Relaxed point defects in FeCo2Si3 (Pnma)

Each is one defect in a periodic cell, named by the atoms that it adds and removes. Nearby atoms may have rearranged, and its site needn't be the most stable one. Unless it was free, the lattice is the bulk crystal's, which may come from another functional.

One interstitial H atom (Co16Fe8HSi24), relaxed in r2SCAN with the lattice free:
49
Lattice="5.3571 0 5.9419 16.1004 0 5.9156 10.7142 8.722 11.8838" pbc="T T T"
Si 4.357 0.677 2.615
H 3.177 2.174 3.419
Co 7.992 0.704 4.146
Co 5.297 0.724 4.799
Co 10.678 0.709 4.784
Si 9.003 2.174 5.587
Si 7.01 0.732 6.305
Si 12.391 0.715 6.298
Si 7.01 3.616 6.305
Fe 10.729 2.174 7.109
Fe 8.045 2.174 7.791
Fe 13.382 2.174 7.775
Co 8.041 5.056 7.773
Si 15.041 0.718 8.547
Si 9.714 3.671 8.557
Si 11.697 2.174 9.304
Si 16.999 2.174 9.254
Si 11.715 5.091 9.276
Co 18.724 0.753 10.077
Co 13.349 3.644 10.088
Co 10.654 3.624 10.741
Co 16.035 3.639 10.725
Fe 10.658 6.535 10.746
Si 14.377 5.087 11.548
Si 19.741 2.174 11.603
Si 17.749 3.633 12.24
Si 12.393 6.535 12.268
Fe 21.468 2.174 13.035
Co 16.096 5.098 13.041
Co 21.461 5.071 13.035
Co 18.77 5.107 13.695
Co 13.398 8.014 13.715
Si 20.399 3.63 14.489
Si 15.047 6.535 14.487
Si 20.431 6.535 14.487
Si 22.437 5.085 15.209
Si 17.072 7.979 15.217
Co 24.081 3.595 16.019
Fe 18.711 6.535 16.012
Fe 24.108 6.535 15.992
Fe 21.388 6.535 16.672
Si 25.094 5.073 17.482
Si 19.734 7.983 17.49
Si 25.094 7.997 17.482
Si 23.124 6.535 18.148
Co 21.453 7.972 18.983
Co 26.818 7.999 18.977
Co 24.128 7.963 19.637
Si 27.794 7.985 21.151
